Relaxed structures from a DFT study of a vacancy of C next to interstitial H in C (Fd-3m)

They can include metastable forms, forms that only their symmetry keeps from distorting, and reference structures, such as a clean host or a free molecule. Many lattices were held, and may come from another functional. Learned potentials proposed many of the starting structures, and made any amorphous part.

A supercell with the defect (95 C and 1 H atoms, charge -1, net moment 2 μB), relaxed in r2SCAN:
96
Lattice="-7.1196 3.5598 3.5598 -7.1196 -5.3397 1.7799 0 1.7799 8.8994" pbc="T T T"
C -4.002 -2.226 1.335
C -2.221 -0.447 1.331
C -4.887 -3.119 2.234
C -3.114 -1.336 2.224
C -4.895 0.442 2.223
C -1.336 0.441 2.222
C -7.561 -4.005 3.115
C -5.784 -2.225 3.115
C -7.565 -0.446 3.114
C -4.003 -0.447 3.111
C -5.784 1.33 3.114
C -2.221 1.327 3.107
C -10.235 -3.117 4.003
C -6.679 -3.113 4.008
C -8.458 -1.336 4.007
C -4.901 -1.331 4.004
C -6.68 0.444 4.006
C -3.117 0.443 4.004
C -8.452 2.224 4.006
C -4.897 2.222 4.005
C -11.131 -2.224 4.884
C -7.567 -2.223 4.899
C -4.017 -2.212 4.891
C -9.342 -0.446 4.896
C -5.788 -0.449 4.891
C -2.223 -0.445 4.894
C -7.569 1.342 4.888
C -4.011 1.326 4.897
C -5.781 3.115 4.898
C -8.464 -3.106 5.791
C -13.791 -1.338 5.791
C -10.235 -1.341 5.784
C -6.692 -1.33 5.792
C -3.119 -1.332 5.785
C -8.45 0.444 5.786
C -4.902 0.442 5.784
C -1.336 0.447 5.785
C -6.675 2.225 5.786
C -3.108 2.236 5.776
C -9.417 -2.277 6.597
C -7.524 -0.375 6.606
C -7.565 -4 6.681
C -5.792 -2.224 6.681
C -11.116 -0.444 6.68
C -4.005 -0.444 6.674
C -9.343 1.334 6.675
C -5.777 1.342 6.678
C -2.215 1.341 6.673
C -7.563 3.115 6.675
C -6.661 -3.133 7.58
C -12.01 -1.333 7.567
C -4.899 -1.336 7.565
C -10.235 0.448 7.574
C -6.688 0.438 7.558
C -3.115 0.448 7.561
C -8.457 2.223 7.565
C -4.889 2.232 7.561
C -6.678 4.008 7.567
H -8.113 -1.673 7.904
C -7.496 -2.294 8.523
C -11.113 -2.218 8.452
C -5.789 -0.452 8.453
C -12.904 -0.443 8.456
C -9.413 -0.366 8.503
C -7.565 1.331 8.451
C -4.001 1.337 8.451
C -5.781 3.115 8.453
C -10.223 -1.322 9.332
C -12.021 0.449 9.347
C -8.462 0.44 9.334
C -4.898 0.443 9.341
C -6.678 2.222 9.341
C -3.111 2.225 9.34
C -8.438 -3.13 9.36
C -6.659 -1.352 9.362
C -9.334 -2.222 10.227
C -5.768 -2.225 10.248
C -7.563 -0.452 10.228
C -11.128 -0.446 10.239
C -9.341 1.342 10.24
C -5.784 1.332 10.231
C -7.563 3.113 10.234
C -3.999 3.11 10.23
C -12.012 -1.342 11.128
C -8.454 -1.335 11.122
C -10.236 0.445 11.125
C -6.679 0.442 11.121
C -8.458 2.228 11.127
C -6.674 3.998 11.127
C -12.893 -0.46 12.012
C -9.342 -0.446 12.013
C -11.123 1.334 12.014
C -9.343 3.117 12.015
C -7.564 4.883 12.026
C -12.016 0.439 12.903
C -10.235 2.223 12.906

A supercell with the defect (95 C and 1 H atoms, charge -1, net moment 2 μB), relaxed in HSE06:
96
Lattice="-7.1196 3.5598 3.5598 -7.1196 -5.3397 1.7799 0 1.7799 8.8994" pbc="T T T"
C -4.002 -2.226 1.335
C -2.221 -0.447 1.331
C -4.887 -3.118 2.234
C -3.114 -1.336 2.224
C -4.895 0.442 2.223
C -1.336 0.441 2.222
C -7.562 -4.005 3.115
C -5.784 -2.225 3.115
C -7.565 -0.446 3.114
C -4.003 -0.446 3.111
C -5.784 1.33 3.115
C -2.221 1.327 3.107
C -10.235 -3.117 4.003
C -6.678 -3.113 4.008
C -8.458 -1.335 4.007
C -4.901 -1.33 4.003
C -6.68 0.444 4.005
C -3.117 0.443 4.004
C -8.452 2.224 4.006
C -4.897 2.223 4.005
C -11.131 -2.223 4.884
C -7.567 -2.223 4.899
C -4.017 -2.212 4.891
C -9.343 -0.445 4.896
C -5.788 -0.449 4.891
C -2.224 -0.445 4.894
C -7.569 1.342 4.888
C -4.011 1.326 4.897
C -5.781 3.115 4.898
C -8.464 -3.107 5.789
C -13.791 -1.338 5.791
C -10.237 -1.34 5.782
C -6.69 -1.33 5.791
C -3.119 -1.332 5.785
C -8.451 0.446 5.784
C -4.902 0.442 5.784
C -1.336 0.447 5.785
C -6.675 2.225 5.786
C -3.109 2.235 5.777
C -9.418 -2.277 6.596
C -7.523 -0.373 6.605
C -7.565 -4 6.68
C -5.792 -2.224 6.681
C -11.116 -0.444 6.679
C -4.006 -0.444 6.674
C -9.343 1.334 6.675
C -5.777 1.342 6.678
C -2.216 1.341 6.673
C -7.563 3.115 6.675
C -6.66 -3.134 7.58
C -12.011 -1.333 7.567
C -4.899 -1.336 7.565
C -6.687 0.439 7.558
C -3.115 0.448 7.561
C -10.237 0.45 7.573
C -8.457 2.223 7.564
C -4.889 2.232 7.561
C -6.678 4.007 7.567
H -8.112 -1.676 7.906
C -7.493 -2.297 8.526
C -11.114 -2.218 8.452
C -5.789 -0.452 8.453
C -12.904 -0.443 8.456
C -9.415 -0.365 8.503
C -7.565 1.331 8.452
C -4.001 1.337 8.451
C -5.782 3.115 8.454
C -10.225 -1.323 9.333
C -12.02 0.449 9.347
C -8.461 0.441 9.335
C -4.898 0.443 9.341
C -6.677 2.222 9.341
C -3.111 2.225 9.34
C -8.438 -3.131 9.361
C -6.658 -1.352 9.363
C -9.334 -2.223 10.227
C -5.768 -2.225 10.249
C -7.563 -0.452 10.228
C -11.129 -0.446 10.239
C -9.341 1.342 10.24
C -5.784 1.332 10.231
C -7.563 3.114 10.234
C -3.999 3.11 10.231
C -12.012 -1.342 11.128
C -8.454 -1.335 11.122
C -10.236 0.445 11.125
C -6.679 0.442 11.122
C -8.457 2.228 11.127
C -6.674 3.998 11.127
C -12.893 -0.461 12.012
C -9.342 -0.446 12.013
C -11.124 1.334 12.014
C -9.343 3.117 12.015
C -7.564 4.883 12.026
C -12.016 0.44 12.902
C -10.235 2.223 12.905

A supercell with the defect (95 C and 1 H atoms, charge -1, net moment 2 μB), relaxed in PBEsol:
96
Lattice="-7.1196 3.5598 3.5598 -7.1196 -5.3397 1.7799 0 1.7799 8.8994" pbc="T T T"
C -4.002 -2.226 1.335
C -2.22 -0.447 1.331
C -4.887 -3.119 2.234
C -3.114 -1.336 2.225
C -4.894 0.442 2.224
C -1.336 0.441 2.222
C -7.561 -4.005 3.115
C -5.784 -2.225 3.115
C -7.565 -0.446 3.114
C -4.002 -0.447 3.111
C -5.783 1.33 3.115
C -2.221 1.327 3.107
C -10.235 -3.117 4.003
C -6.678 -3.114 4.008
C -8.458 -1.336 4.007
C -4.901 -1.331 4.004
C -6.68 0.443 4.006
C -3.117 0.443 4.004
C -8.452 2.224 4.006
C -4.897 2.222 4.005
C -11.131 -2.224 4.884
C -7.567 -2.224 4.899
C -4.017 -2.212 4.892
C -9.342 -0.446 4.896
C -5.788 -0.449 4.891
C -2.223 -0.445 4.894
C -7.569 1.342 4.888
C -4.011 1.326 4.897
C -5.78 3.115 4.898
C -8.463 -3.105 5.792
C -13.791 -1.338 5.791
C -10.235 -1.341 5.785
C -6.692 -1.331 5.793
C -3.119 -1.333 5.785
C -8.451 0.444 5.787
C -4.902 0.441 5.784
C -1.336 0.447 5.785
C -6.675 2.225 5.787
C -3.107 2.236 5.777
C -9.416 -2.276 6.598
C -7.522 -0.375 6.605
C -7.564 -4 6.68
C -5.792 -2.224 6.681
C -11.116 -0.444 6.68
C -4.005 -0.444 6.675
C -9.343 1.334 6.675
C -5.777 1.341 6.678
C -2.216 1.341 6.673
C -7.563 3.115 6.675
C -6.662 -3.132 7.579
C -12.01 -1.333 7.567
C -4.899 -1.336 7.565
C -10.234 0.447 7.574
C -6.688 0.437 7.559
C -3.115 0.448 7.561
C -8.457 2.222 7.565
C -4.888 2.232 7.561
C -6.678 4.007 7.567
H -8.128 -1.662 7.892
C -7.497 -2.293 8.522
C -11.113 -2.218 8.452
C -5.789 -0.452 8.453
C -12.903 -0.443 8.456
C -9.413 -0.366 8.503
C -7.564 1.331 8.452
C -4.001 1.337 8.451
C -5.781 3.115 8.454
C -10.223 -1.323 9.332
C -12.02 0.449 9.347
C -8.461 0.439 9.334
C -4.897 0.443 9.341
C -6.677 2.222 9.342
C -3.111 2.225 9.34
C -8.439 -3.129 9.359
C -6.659 -1.351 9.361
C -9.334 -2.223 10.227
C -5.769 -2.225 10.248
C -7.563 -0.452 10.228
C -11.128 -0.446 10.239
C -9.341 1.342 10.24
C -5.784 1.332 10.231
C -7.563 3.114 10.234
C -3.998 3.109 10.231
C -12.012 -1.342 11.128
C -8.454 -1.336 11.122
C -10.236 0.445 11.125
C -6.679 0.442 11.122
C -8.457 2.228 11.127
C -6.674 3.999 11.127
C -12.893 -0.46 12.012
C -9.342 -0.446 12.013
C -11.124 1.334 12.014
C -9.343 3.117 12.015
C -7.563 4.883 12.026
C -12.016 0.44 12.903
C -10.235 2.223 12.906

A supercell with the defect (95 C and 1 H atoms, charge -1, net moment 2 μB), relaxed in RPBE:
96
Lattice="-7.1196 3.5598 3.5598 -7.1196 -5.3397 1.7799 0 1.7799 8.8994" pbc="T T T"
C -4.002 -2.226 1.335
C -2.221 -0.447 1.331
C -4.888 -3.118 2.234
C -3.114 -1.336 2.225
C -4.895 0.442 2.224
C -1.336 0.441 2.222
C -7.561 -4.005 3.115
C -5.784 -2.225 3.115
C -7.565 -0.446 3.114
C -4.003 -0.447 3.112
C -5.783 1.33 3.115
C -2.221 1.328 3.108
C -10.235 -3.117 4.003
C -6.679 -3.113 4.008
C -8.458 -1.336 4.007
C -4.901 -1.331 4.004
C -6.68 0.444 4.006
C -3.117 0.444 4.004
C -8.452 2.224 4.006
C -4.897 2.223 4.005
C -11.13 -2.224 4.885
C -7.567 -2.224 4.899
C -4.016 -2.212 4.892
C -9.343 -0.446 4.896
C -5.788 -0.449 4.892
C -2.223 -0.445 4.894
C -7.569 1.342 4.889
C -4.01 1.327 4.897
C -5.78 3.115 4.898
C -8.464 -3.105 5.792
C -13.791 -1.338 5.791
C -10.234 -1.34 5.785
C -6.692 -1.331 5.793
C -3.119 -1.333 5.785
C -8.451 0.443 5.787
C -4.902 0.442 5.784
C -1.336 0.447 5.785
C -6.675 2.225 5.787
C -3.107 2.237 5.777
C -9.413 -2.273 6.601
C -7.526 -0.377 6.608
C -7.565 -3.999 6.68
C -5.792 -2.224 6.681
C -11.116 -0.444 6.679
C -4.005 -0.444 6.675
C -9.343 1.333 6.675
C -5.778 1.341 6.678
C -2.216 1.341 6.673
C -7.563 3.115 6.675
C -6.662 -3.132 7.579
C -12.01 -1.333 7.567
C -4.899 -1.336 7.565
C -10.234 0.447 7.573
C -6.689 0.437 7.558
C -3.115 0.448 7.561
C -8.457 2.222 7.565
C -4.889 2.231 7.561
C -6.678 4.007 7.567
H -8.121 -1.667 7.898
C -7.498 -2.291 8.52
C -11.113 -2.218 8.452
C -5.789 -0.452 8.453
C -12.903 -0.443 8.456
C -9.41 -0.369 8.5
C -7.565 1.331 8.452
C -4.001 1.337 8.451
C -5.781 3.115 8.454
C -10.222 -1.323 9.331
C -12.02 0.449 9.347
C -8.461 0.438 9.333
C -4.898 0.443 9.341
C -6.677 2.222 9.341
C -3.111 2.225 9.34
C -8.439 -3.129 9.359
C -6.66 -1.351 9.361
C -9.334 -2.222 10.227
C -5.769 -2.225 10.248
C -7.563 -0.452 10.228
C -11.128 -0.446 10.238
C -9.341 1.341 10.239
C -5.784 1.332 10.231
C -7.563 3.114 10.234
C -3.999 3.11 10.231
C -12.012 -1.342 11.127
C -8.454 -1.335 11.122
C -10.236 0.445 11.124
C -6.679 0.442 11.122
C -8.457 2.227 11.127
C -6.674 3.999 11.127
C -12.893 -0.46 12.012
C -9.342 -0.446 12.013
C -11.124 1.334 12.014
C -9.343 3.117 12.015
C -7.563 4.884 12.025
C -12.016 0.44 12.903
C -10.235 2.223 12.905
